Relaxed structures from a DFT study of Mn on In's site at the I2 stacking fault on (0001) in InN (P63mc)

They can include metastable forms and reference structures, such as a clean host or a free molecule. Learned potentials proposed many of the starting structures, and made any amorphous part.

A guest at one site (In95MnN96, charge -1, net moment 5 μB), relaxed in r2SCAN:
192
Lattice="10.6427 -6.1446 0 0 12.2892 0 -1.7738 -1.0241 22.9259" pbc="T T T"
N 5.321 -3.072 2.149
N 8.869 -3.072 2.148
N 0.002 0.001 2.137
N 3.546 0.001 2.137
N 7.095 0 2.149
N 1.774 3.07 2.137
N 5.323 3.073 2.148
N 8.869 3.072 2.149
N 0 6.145 2.149
N 3.548 6.145 2.149
N 7.095 6.145 2.149
N 1.774 9.216 2.148
In 8.873 -5.122 2.832
In 3.547 -2.043 2.832
In 7.095 -2.048 2.837
In 1.774 1.024 2.831
In 5.318 1.023 2.832
In 8.869 1.024 2.837
In 0.004 4.094 2.832
In 3.544 4.094 2.832
In 7.095 4.097 2.837
In 1.774 7.169 2.837
In 5.321 7.169 2.837
In 0.001 10.245 2.832
N 8.87 -5.12 5.006
N 3.548 -2.047 5.006
N 7.096 -2.048 5.009
N 1.774 1.024 5.006
N 5.321 1.024 5.006
N 8.869 1.024 5.009
N 0.001 4.096 5.006
N 3.547 4.096 5.006
N 7.095 4.096 5.009
N 1.774 7.169 5.009
N 5.322 7.169 5.009
N 0 10.242 5.006
In 5.321 -3.072 5.7
In 8.87 -3.072 5.699
In 0.001 0.001 5.699
In 3.548 0.001 5.699
In 7.095 0.001 5.701
In 1.774 3.072 5.699
In 5.321 3.072 5.699
In 8.87 3.073 5.7
In 0.001 6.144 5.7
In 3.548 6.144 5.701
In 7.096 6.145 5.7
In 1.775 9.218 5.699
N 5.322 -3.072 7.87
N 8.87 -3.071 7.869
N 0.001 0 7.869
N 3.549 0 7.87
N 7.095 0 7.871
N 1.774 3.073 7.87
N 5.321 3.072 7.87
N 8.869 3.072 7.87
N 0.001 6.146 7.87
N 3.548 6.145 7.871
N 7.095 6.145 7.87
N 1.775 9.217 7.869
In 8.869 -5.12 8.568
In 3.549 -2.048 8.569
In 7.096 -2.048 8.57
In 1.775 1.025 8.568
In 5.322 1.024 8.571
In 8.869 1.025 8.57
In 0.001 4.097 8.569
In 3.548 4.096 8.571
In 7.095 4.096 8.568
In 1.774 7.169 8.57
In 5.322 7.169 8.57
In 0.001 10.241 8.568
N 8.869 -5.12 10.741
N 3.549 -2.049 10.742
N 7.096 -2.048 10.744
N 1.775 1.025 10.741
N 5.322 1.025 10.744
N 8.87 1.024 10.744
N 0.001 4.098 10.742
N 3.548 4.097 10.744
N 7.094 4.096 10.742
N 1.774 7.169 10.744
N 5.322 7.169 10.744
N 0.001 10.241 10.741
In 1.775 -1.024 11.448
In 0.001 2.049 11.448
In 8.869 5.12 11.447
In 7.096 -4.096 11.453
In 5.322 -1.024 11.453
In 8.87 -1.024 11.453
In 3.547 2.048 11.453
In 7.096 2.049 11.453
In 1.774 5.121 11.453
In 5.322 5.121 11.453
In 0.001 8.194 11.453
In 3.548 8.193 11.453
N 7.097 -4.097 13.625
N 1.775 -1.024 13.616
N 5.321 -1.023 13.625
N 8.87 -1.025 13.625
N 0.001 2.049 13.616
N 3.547 2.048 13.625
N 7.097 2.049 13.625
N 1.774 5.119 13.625
N 5.323 5.121 13.625
N 8.869 5.121 13.616
N 0.001 8.195 13.625
N 3.547 8.194 13.625
In 5.323 -3.073 14.331
In 8.874 -3.075 14.335
In 0 0 14.325
In 3.544 -0.002 14.335
In 7.096 0 14.332
In 1.77 3.07 14.335
In 5.321 3.072 14.331
In 8.87 3.078 14.335
In 0.001 6.146 14.331
In 3.548 6.145 14.332
In 7.1 6.143 14.335
In 1.774 9.222 14.335
N 5.321 -3.071 16.495
N 8.876 -3.078 16.498
N 0 0 16.476
N 3.54 -0.002 16.498
N 7.096 0 16.497
N 1.769 3.067 16.498
N 5.324 3.074 16.495
N 8.872 3.081 16.498
N 0.001 6.144 16.495
N 3.548 6.145 16.497
N 7.104 6.143 16.498
N 1.772 9.226 16.498
In 7.097 -4.097 17.194
In 1.758 -1.014 17.229
In 5.316 -1.021 17.196
In 8.871 -1.03 17.196
In 0.001 2.029 17.229
In 3.548 2.048 17.194
In 7.101 2.052 17.196
In 1.774 5.115 17.196
In 5.328 5.124 17.196
In 8.886 5.13 17.231
In 0.001 8.194 17.194
In 3.543 8.197 17.196
N 7.093 -4.095 19.358
N 1.713 -0.985 19.386
N 5.315 -1.019 19.361
N 8.87 -1.035 19.361
N 0.003 1.976 19.386
N 3.552 2.051 19.358
N 7.104 2.051 19.361
N 1.775 5.112 19.361
N 5.329 5.127 19.361
N 8.931 5.156 19.387
N 0 8.19 19.358
N 3.538 8.199 19.361
In 5.32 -3.071 20.046
In 8.893 -3.102 20.042
In 3.514 -0.005 20.042
In 7.096 -0.001 20.047
In 1.753 3.045 20.042
In 5.324 3.074 20.046
In 8.882 3.106 20.043
In 0 6.143 20.046
In 3.548 6.146 20.047
In 7.131 6.138 20.043
In 1.76 9.252 20.042
Mn 0.003 0.002 20.064
N -0.001 0 22.138
N 5.321 -3.072 22.217
N 8.87 -3.073 22.215
N 3.547 0 22.216
N 7.095 0 22.218
N 1.774 3.072 22.216
N 5.322 3.073 22.217
N 8.869 3.073 22.216
N 0 6.144 22.217
N 3.547 6.145 22.218
N 7.096 6.145 22.216
N 1.773 9.218 22.215
In 3.544 -4.093 22.901
In 7.097 -4.097 22.9
In -1.751 -1.011 22.877
In 1.751 -1.01 22.878
In 5.317 -1.022 22.901
In 0.001 2.021 22.878
In 3.546 2.047 22.9
In 7.099 2.051 22.901
In -1.773 5.116 22.901
In 1.773 5.116 22.901
In 5.325 5.122 22.901
In 0 8.195 22.9

A guest at one site (In95MnN96, charge -1, net moment 5 μB), relaxed in r2SCAN:
192
Lattice="10.6427 -6.1446 0 0 12.2892 0 -1.7738 -1.0241 22.9259" pbc="T T T"
N 5.322 -3.072 2.149
N 8.869 -3.072 2.149
N 0 0 2.147
N 3.548 0 2.146
N 7.095 0 2.147
N 1.774 3.073 2.146
N 5.322 3.073 2.146
N 8.869 3.073 2.149
N 0 6.145 2.149
N 3.548 6.145 2.147
N 7.096 6.145 2.149
N 1.774 9.217 2.149
In 8.87 -5.12 2.848
In 3.548 -2.047 2.848
In 7.095 -2.047 2.848
In 1.774 1.025 2.846
In 5.321 1.025 2.846
In 8.868 1.024 2.848
In 0.001 4.096 2.848
In 3.548 4.096 2.846
In 7.095 4.096 2.848
In 1.775 7.168 2.848
In 5.321 7.168 2.848
In 0.001 10.242 2.848
N 8.872 -5.12 5.014
N 3.548 -2.046 5.013
N 7.094 -2.045 5.014
N 1.776 1.025 5.01
N 5.32 1.025 5.01
N 8.866 1.024 5.014
N 0.001 4.096 5.013
N 3.548 4.095 5.01
N 7.094 4.096 5.013
N 1.775 7.167 5.014
N 5.32 7.167 5.014
N 0.002 10.244 5.014
In 5.321 -3.073 5.714
In 8.868 -3.07 5.714
In 0.006 0.004 5.722
In 3.547 0.003 5.72
In 7.09 0.004 5.721
In 1.776 3.071 5.72
In 5.32 3.072 5.719
In 8.87 3.074 5.714
In -0.001 6.145 5.714
In 3.548 6.139 5.721
In 7.097 6.145 5.714
In 1.775 9.216 5.715
N 5.32 -3.076 7.878
N 8.866 -3.069 7.878
N 0.011 0.007 7.885
N 3.547 0.001 7.879
N 7.084 0.007 7.884
N 1.774 3.072 7.879
N 5.322 3.073 7.878
N 8.872 3.075 7.878
N -0.004 6.146 7.878
N 3.548 6.132 7.884
N 7.099 6.146 7.878
N 1.775 9.213 7.878
In 8.875 -5.118 8.583
In 3.547 -2.047 8.581
In 7.09 -2.043 8.583
In 1.789 1.033 8.621
In 5.307 1.034 8.617
In 8.863 1.026 8.583
In 0.001 4.096 8.581
In 3.548 4.079 8.617
In 7.095 4.096 8.581
In 1.775 7.163 8.583
In 5.32 7.163 8.583
In 0.005 10.245 8.583
N 8.876 -5.115 10.753
N 3.547 -2.049 10.751
N 7.085 -2.042 10.753
N 8.861 1.029 10.753
N 1.839 1.062 10.782
N 5.256 1.066 10.778
N 3.551 4.018 10.778
N -0.001 4.096 10.751
N 7.098 4.098 10.75
N 1.774 7.156 10.753
N 5.322 7.16 10.753
N 0.009 10.244 10.753
In 7.094 -4.095 11.449
In 1.785 -0.989 11.445
In 5.307 -0.987 11.445
In 8.867 -1.024 11.448
In 0.036 2.04 11.445
In 7.06 2.042 11.445
In 1.799 5.089 11.445
In 5.299 5.093 11.444
In 8.871 5.122 11.448
In 0.001 8.191 11.449
In 3.547 8.191 11.448
Mn 3.551 2.05 11.454
N 3.547 2.047 13.541
N 7.095 -4.097 13.626
N 1.775 -1.025 13.624
N 5.319 -1.023 13.623
N 8.868 -1.025 13.624
N 0 2.048 13.624
N 7.094 2.048 13.623
N 1.774 5.117 13.623
N 5.322 5.118 13.623
N 8.87 5.12 13.625
N 0 8.191 13.626
N 3.547 8.191 13.624
In 5.32 -3.068 14.315
In 8.873 -3.074 14.315
In 0.002 0.001 14.316
In 3.547 0.028 14.291
In 7.092 0.001 14.315
In 1.798 3.056 14.291
In 5.296 3.057 14.29
In 8.865 3.07 14.315
In 0.003 6.14 14.315
In 3.548 6.141 14.315
In 7.092 6.141 14.315
In 1.775 9.22 14.315
N 5.321 -3.073 16.488
N 8.869 -3.073 16.488
N -0.001 -0.001 16.489
N 3.548 0.002 16.477
N 7.096 -0.001 16.488
N 1.776 3.07 16.476
N 5.32 3.071 16.476
N 8.869 3.071 16.488
N 0 6.144 16.488
N 3.548 6.145 16.488
N 7.095 6.144 16.488
N 1.774 9.216 16.488
In 7.095 -4.097 17.176
In 1.778 -1.022 17.171
In 5.318 -1.022 17.171
In 8.869 -1.025 17.176
In 0.004 2.05 17.171
In 3.548 2.048 17.171
In 7.091 2.05 17.171
In 1.774 5.115 17.171
In 5.321 5.115 17.171
In 8.869 5.12 17.177
In 0 8.192 17.176
In 3.548 8.192 17.176
N 7.095 -4.097 19.349
N 1.774 -1.024 19.346
N 5.321 -1.024 19.346
N 8.869 -1.024 19.349
N 0 2.048 19.346
N 3.548 2.048 19.346
N 7.095 2.048 19.345
N 1.774 5.12 19.346
N 5.322 5.119 19.345
N 8.869 5.12 19.349
N 0 8.192 19.349
N 3.548 8.192 19.349
In 5.321 -3.072 20.039
In 8.87 -3.073 20.039
In 0.001 0 20.037
In 3.548 0 20.038
In 7.095 0 20.038
In 1.774 3.072 20.038
In 5.321 3.072 20.038
In 8.868 3.071 20.039
In 0.001 6.144 20.039
In 3.548 6.143 20.038
In 7.094 6.144 20.039
In 1.774 9.217 20.039
N 5.321 -3.072 22.21
N 8.869 -3.072 22.21
N 0 0 22.208
N 3.548 0 22.209
N 7.095 0 22.21
N 1.774 3.072 22.209
N 5.322 3.072 22.209
N 8.869 3.072 22.21
N 0 6.144 22.21
N 3.548 6.144 22.21
N 7.095 6.145 22.21
N 1.774 9.216 22.21
In 7.095 -4.096 22.906
In 1.774 -1.024 22.904
In 5.322 -1.024 22.905
In 8.869 -1.024 22.906
In 0 2.048 22.904
In 3.548 2.048 22.904
In 7.095 2.048 22.906
In 1.774 5.12 22.905
In 5.322 5.12 22.906
In 8.869 5.12 22.905
In 0 8.193 22.906
In 3.548 8.192 22.906

A guest at one site (In95MnN96, charge -1, net moment 5 μB), relaxed in r2SCAN:
192
Lattice="10.6427 -6.1446 0 0 12.2892 0 -1.7738 -1.0241 22.9259" pbc="T T T"
N 0 0 2.144
N 3.549 0 2.144
N 1.775 3.073 2.144
N 5.32 -3.071 2.153
N 8.871 -3.073 2.153
N 7.094 0.001 2.153
N 5.321 3.071 2.153
N 8.871 3.073 2.153
N 0.001 6.143 2.153
N 3.548 6.143 2.153
N 7.097 6.146 2.153
N 1.774 9.219 2.153
In 1.774 1.024 2.845
In 8.874 -5.122 2.857
In 3.547 -2.043 2.857
In 7.097 -2.049 2.852
In 5.317 1.022 2.856
In 8.87 1.024 2.854
In 0.005 4.093 2.857
In 3.544 4.093 2.856
In 7.095 4.096 2.852
In 1.774 7.17 2.852
In 5.322 7.169 2.854
In 0.001 10.246 2.857
N 8.879 -5.123 5.021
N 3.546 -2.039 5.021
N 7.095 -2.048 5.017
N 1.774 1.024 4.997
N 5.314 1.022 5.02
N 8.87 1.024 5.019
N 0.008 4.09 5.021
N 3.542 4.09 5.02
N 7.097 4.097 5.017
N 1.775 7.168 5.017
N 5.322 7.169 5.019
N 0.003 10.25 5.021
In 5.317 -3.068 5.718
In 8.871 -3.073 5.717
In 3.531 0.011 5.749
In 7.091 0.002 5.718
In 1.775 3.052 5.749
In 5.322 3.072 5.716
In 8.875 3.076 5.718
In 0.002 6.138 5.718
In 3.547 6.139 5.718
In 7.101 6.147 5.718
In 1.774 9.218 5.717
In 0.018 0.01 5.752
N 5.312 -3.065 7.882
N 8.868 -3.072 7.88
N 0.067 0.039 7.91
N 3.48 0.044 7.907
N 7.088 0.004 7.882
N 1.779 2.992 7.907
N 5.325 3.074 7.88
N 8.878 3.075 7.882
N 0.002 6.132 7.882
N 3.548 6.135 7.882
N 7.103 6.151 7.882
N 1.774 9.216 7.88
In 8.905 -5.129 8.568
In 3.534 -2.011 8.568
In 7.095 -2.048 8.573
Mn 1.777 1.026 8.586
In 5.287 1.018 8.567
In 8.87 1.023 8.572
In 0.026 4.065 8.568
In 3.526 4.069 8.567
In 7.098 4.098 8.572
In 1.774 7.167 8.573
In 5.321 7.17 8.572
In 0.011 10.276 8.568
N 8.87 -5.121 10.746
N 3.546 -2.047 10.745
N 7.095 -2.048 10.748
N 1.773 1.023 10.659
N 5.321 1.024 10.745
N 8.869 1.023 10.748
N 0.001 4.094 10.745
N 3.548 4.095 10.745
N 7.096 4.096 10.748
N 1.774 7.168 10.748
N 5.321 7.169 10.748
N 0.001 10.241 10.746
In 7.099 -4.098 11.442
In 1.773 -0.998 11.417
In 5.319 -1.023 11.442
In 8.873 -1.028 11.441
In 0.023 2.033 11.417
In 3.524 2.034 11.416
In 7.091 2.046 11.441
In 1.774 5.117 11.442
In 5.318 5.118 11.441
In 8.871 5.121 11.444
In 0.001 8.197 11.442
In 3.547 8.198 11.441
N 7.096 -4.097 13.621
N 1.774 -1.022 13.607
N 5.322 -1.025 13.621
N 8.87 -1.025 13.62
N 0.003 2.046 13.607
N 3.545 2.046 13.607
N 7.095 2.047 13.62
N 1.774 5.121 13.621
N 5.321 5.12 13.62
N 8.869 5.12 13.622
N 0 8.193 13.621
N 3.548 8.193 13.62
In 5.322 -3.072 14.316
In 8.874 -3.076 14.309
In 0.003 0.001 14.31
In 3.545 0.001 14.309
In 7.096 -0.001 14.315
In 1.774 3.069 14.309
In 5.316 3.069 14.309
In 8.868 3.072 14.316
In 0.001 6.144 14.316
In 3.547 6.145 14.315
In 7.095 6.144 14.316
In 1.774 9.222 14.309
N 5.322 -3.073 16.487
N 8.87 -3.073 16.483
N 0.001 0 16.484
N 3.548 0 16.483
N 7.096 0 16.487
N 1.774 3.072 16.483
N 5.321 3.072 16.483
N 8.869 3.072 16.488
N 0 6.144 16.487
N 3.548 6.145 16.487
N 7.095 6.144 16.488
N 1.774 9.217 16.483
In 7.096 -4.096 17.177
In 1.775 -1.024 17.176
In 5.321 -1.024 17.178
In 8.87 -1.025 17.178
In 0.001 2.048 17.176
In 3.548 2.048 17.176
In 7.094 2.048 17.178
In 1.774 5.119 17.178
In 5.321 5.119 17.178
In 8.87 5.121 17.177
In 0.001 8.193 17.177
In 3.547 8.193 17.178
N 7.095 -4.096 19.348
N 1.775 -1.025 19.347
N 5.322 -1.025 19.348
N 8.869 -1.024 19.349
N 0 2.049 19.347
N 3.548 2.048 19.347
N 7.095 2.048 19.349
N 1.774 5.121 19.348
N 5.321 5.12 19.349
N 8.869 5.12 19.348
N 0.001 8.192 19.348
N 3.548 8.192 19.349
In 5.322 -3.072 20.045
In 8.869 -3.072 20.043
In 0.001 0 20.041
In 3.548 0 20.043
In 7.095 0 20.045
In 1.775 3.072 20.043
In 5.321 3.072 20.045
In 8.869 3.071 20.042
In 0 6.144 20.045
In 3.548 6.144 20.045
In 7.095 6.145 20.042
In 1.774 9.216 20.043
N 5.322 -3.072 22.214
N 8.868 -3.072 22.211
N 0.001 0 22.209
N 3.549 0.001 22.211
N 7.096 0 22.214
N 1.775 3.072 22.211
N 5.322 3.072 22.214
N 8.87 3.071 22.21
N 0.001 6.144 22.214
N 3.548 6.144 22.214
N 7.095 6.145 22.21
N 1.774 9.216 22.211
In 3.547 -4.096 22.913
In 7.096 -4.097 22.912
In 1.775 -1.024 22.907
In 5.321 -1.024 22.912
In 0.001 2.049 22.907
In 3.548 2.048 22.912
In 7.097 2.048 22.913
In -1.773 5.119 22.913
In 1.775 5.12 22.912
In 5.323 5.121 22.913
In 8.869 5.12 22.906
In 0 8.193 22.912

A guest at one site (In95MnN96, charge -1, net moment 5 μB), relaxed in r2SCAN:
192
Lattice="10.6427 -6.1446 0 0 12.2892 0 -1.7738 -1.0241 22.9259" pbc="T T T"
N 5.322 -3.072 2.146
N 8.87 -3.073 2.145
N 0.001 0 2.145
N 3.548 0 2.146
N 7.096 0 2.147
N 1.775 3.072 2.145
N 5.322 3.072 2.146
N 8.87 3.072 2.146
N 0.001 6.144 2.146
N 3.548 6.144 2.147
N 7.096 6.145 2.146
N 1.774 9.217 2.145
In 8.87 -5.121 2.842
In 3.548 -2.048 2.842
In 7.096 -2.049 2.842
In 1.774 1.024 2.842
In 5.322 1.024 2.842
In 8.87 1.024 2.842
In 0.001 4.096 2.842
In 3.548 4.096 2.842
In 7.096 4.096 2.842
In 1.774 7.169 2.842
In 5.322 7.169 2.842
In 0.001 10.241 2.842
N 8.87 -5.121 5.01
N 3.547 -2.048 5.01
N 7.096 -2.049 5.01
N 1.774 1.024 5.01
N 5.322 1.025 5.011
N 8.87 1.024 5.011
N 0.001 4.095 5.01
N 3.549 4.096 5.011
N 7.097 4.097 5.01
N 1.774 7.169 5.01
N 5.322 7.169 5.011
N 0.001 10.241 5.01
In 5.321 -3.072 5.711
In 8.87 -3.073 5.711
In 0.001 0 5.711
In 3.548 0 5.711
In 7.096 0 5.709
In 1.775 3.072 5.711
In 5.324 3.073 5.711
In 8.87 3.073 5.711
In 0.001 6.143 5.711
In 3.548 6.145 5.709
In 7.096 6.145 5.711
In 1.774 9.217 5.711
N 5.318 -3.07 7.877
N 8.869 -3.074 7.876
N 0.001 0 7.875
N 3.548 0.001 7.876
N 7.096 0 7.874
N 1.776 3.071 7.876
N 5.326 3.075 7.877
N 8.871 3.072 7.876
N 0.001 6.14 7.877
N 3.548 6.145 7.874
N 7.096 6.146 7.876
N 1.773 9.217 7.876
In 8.871 -5.122 8.587
In 3.544 -2.045 8.587
In 7.095 -2.048 8.58
In 1.773 1.023 8.586
In 5.323 1.025 8.579
In 8.87 1.023 8.58
In 0.001 4.091 8.587
In 3.55 4.096 8.579
In 7.101 4.099 8.588
In 1.774 7.167 8.58
In 5.321 7.17 8.58
In 0.001 10.243 8.587
N 7.092 -2.047 10.749
N 5.326 1.027 10.749
N 8.871 1.02 10.749
N 3.552 4.098 10.749
N 1.774 7.165 10.749
N 5.319 7.172 10.749
N 8.87 -5.121 10.752
N 3.538 -2.042 10.755
N 1.775 1.024 10.75
N 0.001 4.084 10.755
N 7.106 4.103 10.756
N 0.001 10.242 10.752
In 7.097 -4.097 11.458
In 1.76 -1.015 11.495
In 5.317 -1.022 11.46
In 8.871 -1.03 11.46
In 0.001 2.031 11.495
In 3.548 2.048 11.457
In 7.101 2.052 11.46
In 1.773 5.115 11.46
In 5.328 5.123 11.46
In 8.884 5.129 11.498
In 0.001 8.194 11.458
In 3.544 8.197 11.46
N 7.094 -4.095 13.627
N 5.315 -1.019 13.63
N 8.87 -1.035 13.631
N 3.552 2.051 13.627
N 7.105 2.051 13.631
N 1.775 5.112 13.63
N 5.329 5.127 13.631
N 0 8.19 13.627
N 3.539 8.199 13.631
N 1.713 -0.985 13.656
N 0.004 1.976 13.656
N 8.931 5.156 13.659
In 5.32 -3.071 14.322
In 8.893 -3.103 14.318
Mn 0.004 0.002 14.326
In 3.514 -0.004 14.318
In 7.097 -0.001 14.323
In 1.754 3.045 14.318
In 5.325 3.074 14.322
In 8.882 3.106 14.319
In 0.001 6.143 14.322
In 3.548 6.146 14.323
In 7.131 6.138 14.319
In 1.76 9.253 14.318
N -0.001 -0.001 16.41
N 5.321 -3.072 16.492
N 8.87 -3.074 16.491
N 3.547 0 16.491
N 7.096 -0.001 16.494
N 1.774 3.071 16.491
N 5.322 3.072 16.492
N 8.869 3.072 16.491
N 0 6.144 16.492
N 3.548 6.145 16.494
N 7.095 6.144 16.491
N 1.773 9.218 16.491
In 7.098 -4.098 17.175
In 1.749 -1.009 17.151
In 5.317 -1.023 17.177
In 8.87 -1.03 17.176
In 0.001 2.018 17.151
In 3.546 2.047 17.176
In 7.099 2.05 17.177
In 1.773 5.116 17.177
In 5.326 5.122 17.177
In 8.894 5.134 17.151
In 0 8.195 17.176
In 3.544 8.196 17.176
N 7.095 -4.096 19.35
N 1.772 -1.023 19.337
N 0.001 2.046 19.337
N 3.549 2.048 19.35
N 8.871 5.121 19.338
N 0 8.191 19.35
N 5.322 -1.024 19.35
N 8.869 -1.025 19.35
N 7.096 2.048 19.351
N 1.774 5.12 19.35
N 5.322 5.12 19.351
N 3.548 8.193 19.35
In 5.322 -3.073 20.038
In 8.873 -3.076 20.032
In 0 0 20.031
In 3.544 -0.002 20.033
In 7.096 -0.001 20.038
In 1.77 3.069 20.033
In 5.322 3.072 20.038
In 8.87 3.077 20.032
In 0 6.144 20.038
In 3.548 6.144 20.038
In 7.1 6.142 20.032
In 1.773 9.221 20.032
N 5.322 -3.073 22.211
N 8.87 -3.073 22.207
N 0.001 0 22.207
N 3.548 -0.001 22.208
N 7.096 -0.001 22.211
N 1.774 3.072 22.208
N 5.322 3.072 22.211
N 8.869 3.072 22.207
N 0 6.144 22.211
N 3.548 6.144 22.211
N 7.096 6.144 22.207
N 1.774 9.217 22.207
In 7.097 -4.097 22.9
In 1.774 -1.024 22.9
In 5.321 -1.024 22.902
In 8.87 -1.026 22.901
In 0.001 2.047 22.9
In 3.547 2.047 22.9
In 7.097 2.048 22.901
In 1.774 5.119 22.902
In 5.323 5.121 22.901
In 0.001 8.193 22.9
In 3.547 8.193 22.901
In -1.773 11.265 22.9

A guest at one site (In95MnN96, charge -1, net moment 5 μB), relaxed in r2SCAN:
192
Lattice="10.6427 -6.1446 0 0 12.2892 0 -1.7738 -1.0241 22.9259" pbc="T T T"
N 0 0.001 2.138
N 5.322 -3.072 2.155
N 8.871 -3.082 2.16
N 3.538 0.003 2.16
N 7.095 0 2.158
N 1.771 3.063 2.16
N 5.32 3.072 2.155
N 8.875 3.079 2.159
N 0 6.146 2.155
N 3.547 6.145 2.158
N 7.104 6.147 2.159
N 1.767 9.224 2.16
In 8.886 -5.131 2.889
In 7.1 -2.052 2.856
In 3.547 -2.047 2.854
In 1.757 1.015 2.892
In 5.316 1.022 2.856
In 8.87 1.03 2.856
In 0 4.096 2.854
In 3.543 4.093 2.856
In 7.095 4.097 2.853
In 1.773 7.175 2.856
In 5.327 7.167 2.856
In -0.001 10.262 2.889
N 8.936 -5.162 5.049
N 7.106 -2.054 5.021
N 3.551 -2.049 5.017
N 5.314 1.018 5.021
N 8.869 1.034 5.021
N 0 4.1 5.017
N 3.539 4.094 5.021
N 7.091 4.095 5.017
N 1.773 7.181 5.021
N 5.329 7.164 5.021
N -0.003 10.32 5.049
N 1.708 0.987 5.052
In 5.323 -3.073 5.708
In 8.884 -3.107 5.703
Mn -0.002 -0.001 5.723
In 3.513 0.006 5.703
In 7.096 -0.001 5.708
In 1.762 3.04 5.703
In 5.319 3.071 5.707
In 8.889 3.1 5.703
In 0 6.147 5.708
In 3.547 6.146 5.708
In 7.129 6.149 5.703
In 1.751 9.248 5.703
N 0.002 0.002 7.782
N 5.323 -3.072 7.877
N 8.87 -3.073 7.874
N 3.548 0 7.875
N 7.096 0 7.877
N 1.774 3.073 7.875
N 5.321 3.072 7.877
N 8.869 3.074 7.874
N 0 6.146 7.877
N 3.548 6.146 7.877
N 7.096 6.145 7.874
N 1.774 9.219 7.874
In 8.892 -5.134 8.538
In 1.752 1.012 8.538
In 0 10.268 8.538
In 7.1 -2.051 8.565
In 3.547 -2.047 8.565
In 5.318 1.022 8.565
In 8.869 1.029 8.565
In 0 4.095 8.565
In 3.544 4.095 8.565
In 7.096 4.098 8.565
In 1.774 7.174 8.565
In 5.326 7.167 8.565
N 8.873 -5.122 10.727
N 3.549 -2.048 10.743
N 7.096 -2.048 10.743
N 1.771 1.023 10.727
N 5.321 1.024 10.744
N 8.869 1.026 10.743
N 0 4.098 10.743
N 3.547 4.097 10.744
N 7.094 4.096 10.744
N 1.774 7.17 10.743
N 5.322 7.169 10.743
N 0 10.245 10.727
In 7.101 -4.099 11.435
In 1.772 -1.022 11.434
In 5.322 -1.024 11.442
In 8.87 -1.023 11.442
In 0.001 2.046 11.434
In 3.542 2.045 11.435
In 7.094 2.049 11.443
In 1.774 5.122 11.442
In 5.321 5.12 11.443
In 8.871 5.122 11.434
In 0 8.2 11.435
In 3.549 8.193 11.442
N 7.097 -4.096 13.615
N 1.774 -1.023 13.614
N 5.322 -1.024 13.62
N 8.869 -1.023 13.62
N 0 2.049 13.614
N 3.546 2.048 13.615
N 7.095 2.048 13.62
N 1.774 5.122 13.62
N 5.321 5.121 13.62
N 8.87 5.121 13.615
N 0 8.195 13.615
N 3.548 8.193 13.62
In 5.323 -3.073 14.316
In 8.87 -3.072 14.315
In 0 0.001 14.314
In 3.547 0 14.316
In 7.095 0 14.319
In 1.773 3.072 14.316
In 5.319 3.072 14.316
In 8.869 3.074 14.315
In 0 6.147 14.316
In 3.547 6.145 14.319
In 7.096 6.145 14.315
In 1.774 9.218 14.315
N 5.322 -3.072 16.487
N 8.869 -3.071 16.486
N 0.001 0.001 16.485
N 3.548 0.001 16.486
N 7.095 0 16.489
N 1.774 3.073 16.486
N 5.321 3.072 16.486
N 8.869 3.072 16.485
N 0 6.145 16.487
N 3.547 6.145 16.489
N 7.095 6.145 16.485
N 1.774 9.217 16.486
In 7.096 -4.095 17.181
In 1.774 -1.024 17.181
In 5.321 -1.024 17.183
In 8.87 -1.024 17.184
In 0 2.049 17.181
In 3.547 2.048 17.184
In 7.095 2.049 17.181
In 1.774 5.121 17.183
In 5.321 5.121 17.181
In 8.869 5.121 17.179
In 0.001 8.194 17.181
In 3.548 8.194 17.184
N 7.096 -4.095 19.349
N 1.774 -1.024 19.349
N 0 2.05 19.349
N 7.094 2.048 19.349
N 5.321 5.12 19.349
N 8.869 5.121 19.347
N 0.001 8.193 19.349
N 5.321 -1.024 19.352
N 8.869 -1.024 19.353
N 3.547 2.048 19.353
N 1.774 5.121 19.352
N 3.548 8.193 19.353
In 0 0.001 20.045
In 8.869 3.073 20.045
In 7.095 6.145 20.045
In 5.322 -3.072 20.051
In 8.869 -3.073 20.051
In 3.547 0 20.051
In 7.095 0.001 20.051
In 1.773 3.072 20.051
In 5.322 3.073 20.051
In 0 6.146 20.051
In 3.548 6.144 20.051
In 1.773 9.218 20.051
N 5.323 -3.073 22.218
N 8.869 -3.074 22.218
N 0 0.001 22.209
N 3.546 -0.001 22.218
N 7.095 0.002 22.218
N 1.772 3.072 22.218
N 5.323 3.073 22.218
N 8.869 3.073 22.209
N 0 6.147 22.218
N 3.549 6.144 22.218
N 7.095 6.145 22.209
N 1.772 9.218 22.218
In 3.547 -4.096 22.916
In 7.096 -4.101 22.921
In -1.774 -1.024 22.911
In 1.769 -1.022 22.922
In 5.321 -1.024 22.918
In -0.001 2.043 22.922
In 3.548 2.049 22.916
In 7.099 2.052 22.921
In -1.774 5.12 22.916
In 1.774 5.121 22.918
In 5.326 5.123 22.921
In -0.004 8.197 22.921
